Relaxed crystal structures

MgIr6Ga5 (Cmmm), relaxed in r2SCAN:
{"group": "Cmmm", "cell": {"a": 4.281, "b": 12.843, "c": 6.056}, "sites": [["Mg", "2a", 0, 0, 0], ["Ir", "4l", 0, 0.5, 0.2587], ["Ir", "8n", 0, 0.1701, 0.2516], ["Ga", "2d", 0, 0, 0.5], ["Ga", "4i", 0, 0.3382, 0], ["Ga", "4j", 0, 0.3337, 0.5]]}

LaIr4Ge6 (I-42m), relaxed in r2SCAN:
{"group": "I-42m", "cell": {"a": 6.688, "c": 8.947}, "sites": [["La", "2a", 0, 0, 0], ["Ir", "8i", 0.1815, 0.1815, 0.4111], ["Ge", "4c", 0, 0.5, 0], ["Ge", "8i", 0.1705, 0.1705, 0.6928]]}

Tm3Ir2Cd (P4/mmm), relaxed in r2SCAN:
{"group": "P4/mmm", "cell": {"a": 3.386, "c": 10.898}, "sites": [["Tm", "1a", 0, 0, 0], ["Tm", "2g", 0, 0, 0.3037], ["Ir", "2h", 0.5, 0.5, 0.1578], ["Cd", "1d", 0.5, 0.5, 0.5]]}

SrIr4Ge5As (I222), no spin, relaxed in r2SCAN:
{"group": "I222", "cell": {"a": 6.675, "b": 6.677, "c": 9}, "sites": [["Sr", "2a", 0, 0, 0], ["Ir", "8k", 0.1788, 0.1791, 0.407], ["As", "2b", 0.5, 0, 0], ["Ge", "2d", 0, 0.5, 0], ["Ge", "8k", 0.1741, 0.1702, 0.6921]]}

Ho2IrGe (P21/m), relaxed in r2SCAN:
{"group": "P2_1/m", "cell": {"a": 5.767, "b": 4.078, "c": 7.965, "beta": 110.97}, "sites": [["Ho", "2e", 0.1835, 0.25, 0.4095], ["Ho", "2e", 0.7304, 0.25, 0.9445], ["Ir", "2e", 0.1383, 0.25, 0.7875], ["Ge", "2e", 0.6255, 0.25, 0.2942]]}

Ho2IrGe (Amm2), relaxed in r2SCAN:
{"group": "Amm2", "cell": {"a": 4.049, "b": 4.048, "c": 10.576}, "sites": [["Ho", "2a", 0, 0, 0.138], ["Ho", "2b", 0.5, 0, 0.8577], ["Ir", "2a", 0, 0, 0.415], ["Ge", "2b", 0.5, 0, 0.5696]]}
